Relaxed structures: Fm-3m CaO(100) on I41/a CaWO4(001)

5 cells of CaO(100) on 2 of CaWO4(001), with [031] along [110]; the film is strained by −2.6% and −2.6% in the plane and +1.5% along its normal. The learned potential PET-MAD placed the film on the substrate, for up to three pairs of terminations. DFT then relaxed up to 6 Å on each side of the interface, with the rest of the substrate held and the rest of the film rigid, and the same atoms of each slab alone.

The interface (54 Ca, 96 O and 14 W atoms), relaxed in r2SCAN+rVV10:
164
Lattice="5.2217 5.2217 0 -5.2217 5.2217 0 0 0 51.84" pbc="T T F"
O -0.893 1.166 6.752
O 0.888 4.069 6.752
O -0.893 6.388 6.752
O 0.888 9.291 6.752
W -0.005 0.004 7.737
W -0.005 5.226 7.737
Ca 2.607 2.612 7.761
Ca 2.607 7.833 7.761
O -1.293 4.314 8.636
O 3.929 4.314 8.636
O -3.935 6.133 8.639
O 1.287 6.133 8.639
O -1.254 1.751 9.55
O 1.252 3.473 9.553
O -1.254 6.973 9.55
O 1.252 8.695 9.553
W -0.001 2.611 10.499
Ca -2.612 5.222 10.491
Ca 2.609 5.222 10.491
W -0.001 7.832 10.499
O 0.816 1.363 11.478
O -0.818 3.86 11.479
O 0.816 6.584 11.478
O -0.818 9.082 11.479
O -3.429 3.871 12.364
O 1.793 3.87 12.364
O -1.793 6.573 12.364
O 3.429 6.573 12.364
Ca 0 0 13.342
W -2.611 2.611 13.342
W 2.611 2.611 13.342
Ca 0 5.222 13.342
O 1.351 1.793 14.32
O -1.351 3.429 14.32
O 1.351 7.014 14.32
O -1.351 8.651 14.32
O -3.871 4.404 15.178
O 1.351 4.404 15.178
O -1.351 6.04 15.178
O 3.87 6.04 15.178
Ca 0 2.611 16.156
W -2.611 5.222 16.156
W 2.611 5.222 16.156
Ca 0 7.833 16.156
O -1.793 3.962 17.134
O 3.429 3.962 17.134
O -3.429 6.481 17.134
O 1.793 6.481 17.134
O -0.818 1.26 17.993
O 0.818 3.962 17.993
O -0.818 6.481 17.993
O 0.818 9.184 17.993
W 0 0 18.971
Ca -2.611 2.611 18.971
Ca 2.611 2.611 18.971
W 0 5.222 18.971
O -1.26 4.404 19.949
O 3.962 4.403 19.949
O -3.962 6.04 19.949
O 1.26 6.04 19.949
O -1.253 1.744 20.829
O 1.262 3.499 20.825
O -1.241 7.017 20.756
O 1.225 8.644 20.765
Ca -2.624 5.206 21.679
W 0.004 2.626 21.751
W -0.003 7.816 21.77
Ca 2.644 5.218 21.93
O 0.923 1.487 22.767
O -0.861 3.791 22.781
O 0.841 6.572 22.754
O -0.831 9.028 22.794
O -3.394 3.967 23.443
O -1.826 6.413 23.408
O 3.498 6.587 23.843
O 1.755 3.846 23.994
W -2.313 2.952 24.457
W -2.925 7.399 24.459
Ca 0.087 5.791 24.827
Ca -0.114 9.641 25.082
O 1.157 1.201 25.422
O -1.179 3.922 25.448
O -1.53 7.732 25.541
O 1.549 7.707 25.537
O -0.437 9.499 27.43
O 0.502 6.178 27.723
Ca 0.598 1.107 27.819
Ca -0.547 4.115 27.84
Ca -1.558 7.296 27.832
Ca 1.62 8.334 27.835
Ca 2.629 5.222 27.857
O -1.553 2.039 27.976
O 1.609 3.171 27.956
O -2.59 5.215 27.996
O 2.647 5.208 30.242
Ca 0.538 6.24 30.246
O -1.51 7.334 30.244
O 1.552 8.335 30.241
O 0.541 1.026 30.28
Ca -1.541 2.085 30.275
Ca 1.588 3.124 30.268
O -0.498 4.172 30.29
Ca -2.585 5.218 30.268
Ca -0.488 9.409 30.3
Ca 0.546 1.039 32.686
O -1.542 2.083 32.686
O 1.591 3.128 32.686
Ca -0.498 4.172 32.686
O -2.587 5.216 32.686
Ca 2.635 5.216 32.686
O 0.546 6.261 32.686
Ca -1.543 7.305 32.686
Ca 1.59 8.349 32.686
O -0.498 9.394 32.686
O 0.546 1.039 35.119
Ca -1.542 2.083 35.119
Ca 1.591 3.128 35.119
O -0.498 4.172 35.119
Ca -2.587 5.216 35.119
O 2.635 5.216 35.119
Ca 0.546 6.261 35.119
O -1.543 7.305 35.119
O 1.59 8.349 35.119
Ca -0.498 9.394 35.119
Ca 0.546 1.039 37.552
O -1.542 2.083 37.552
O 1.591 3.128 37.552
Ca -0.498 4.172 37.552
O -2.587 5.216 37.552
Ca 2.635 5.216 37.552
O 0.546 6.261 37.552
Ca -1.543 7.305 37.552
Ca 1.59 8.349 37.552
O -0.498 9.394 37.552
O 0.546 1.039 39.986
Ca -1.542 2.083 39.986
Ca 1.591 3.128 39.986
O -0.498 4.172 39.986
Ca -2.587 5.216 39.986
O 2.635 5.216 39.986
Ca 0.546 6.261 39.986
O -1.543 7.305 39.986
O 1.59 8.349 39.986
Ca -0.498 9.394 39.986
Ca 0.546 1.039 42.406
O -1.542 2.083 42.39
O 1.591 3.127 42.39
Ca -0.498 4.172 42.406
O -2.586 5.216 42.39
Ca 2.635 5.216 42.406
O 0.547 6.26 42.39
Ca -1.543 7.305 42.406
Ca 1.59 8.349 42.406
O -0.498 9.393 42.39
O 0.544 1.039 44.77
Ca -1.544 2.084 44.812
Ca 1.589 3.128 44.812
O -0.5 4.172 44.77
Ca -2.588 5.217 44.812
O 2.633 5.216 44.77
Ca 0.545 6.261 44.812
O -1.544 7.305 44.77
O 1.589 8.349 44.77
Ca -0.499 9.394 44.812

The strained slab of Fm-3m CaO(100) alone (40 Ca and 40 O atoms), relaxed in r2SCAN+rVV10:
80
Lattice="5.2217 5.2217 0 -5.2217 5.2217 0 0 0 30.24" pbc="T T F"
Ca 0.535 1.058 6.656
O -1.554 2.102 6.682
O 1.579 3.146 6.682
Ca -0.509 4.191 6.656
O -2.598 5.235 6.682
Ca 2.624 5.235 6.657
O 0.535 6.28 6.682
Ca -1.554 7.324 6.655
Ca 1.58 8.368 6.656
O -0.509 9.412 6.682
O 0.535 1.058 9.043
O -0.51 4.191 9.044
O 2.623 5.235 9.043
O -1.554 7.324 9.044
O 1.579 8.368 9.044
Ca -1.554 2.102 9.054
Ca 1.579 3.147 9.054
Ca -2.598 5.235 9.054
Ca 0.535 6.28 9.054
Ca -0.509 9.412 9.054
Ca 0.535 1.059 11.471
O -1.554 2.103 11.471
O 1.579 3.147 11.471
Ca -0.51 4.192 11.471
O -2.598 5.236 11.471
Ca 2.623 5.236 11.471
O 0.535 6.28 11.471
Ca -1.554 7.325 11.471
Ca 1.579 8.369 11.471
O -0.51 9.413 11.471
O 0.535 1.059 13.904
Ca -1.554 2.103 13.904
Ca 1.579 3.147 13.904
O -0.51 4.192 13.904
Ca -2.598 5.236 13.904
O 2.623 5.236 13.904
Ca 0.535 6.28 13.904
O -1.554 7.325 13.904
O 1.579 8.369 13.904
Ca -0.51 9.413 13.904
Ca 0.535 1.059 16.338
O -1.554 2.103 16.338
O 1.579 3.147 16.338
Ca -0.51 4.192 16.338
O -2.598 5.236 16.338
Ca 2.623 5.236 16.338
O 0.535 6.28 16.338
Ca -1.554 7.325 16.338
Ca 1.579 8.369 16.338
O -0.51 9.413 16.338
O 0.535 1.059 18.771
Ca -1.554 2.103 18.771
Ca 1.579 3.147 18.771
O -0.51 4.192 18.771
Ca -2.598 5.236 18.771
O 2.623 5.236 18.771
Ca 0.535 6.28 18.771
O -1.554 7.325 18.771
O 1.579 8.369 18.771
Ca -0.51 9.413 18.771
Ca 0.534 1.058 21.191
O -1.554 2.103 21.175
O 1.579 3.147 21.175
Ca -0.51 4.192 21.191
O -2.598 5.236 21.175
Ca 2.623 5.236 21.191
O 0.535 6.28 21.175
Ca -1.554 7.325 21.191
Ca 1.579 8.369 21.191
O -0.509 9.413 21.175
O 0.533 1.058 23.555
Ca -1.555 2.103 23.597
Ca 1.578 3.148 23.597
O -0.512 4.191 23.555
Ca -2.6 5.236 23.597
O 2.621 5.236 23.555
Ca 0.533 6.281 23.597
O -1.556 7.324 23.555
O 1.577 8.369 23.555
Ca -0.511 9.414 23.597
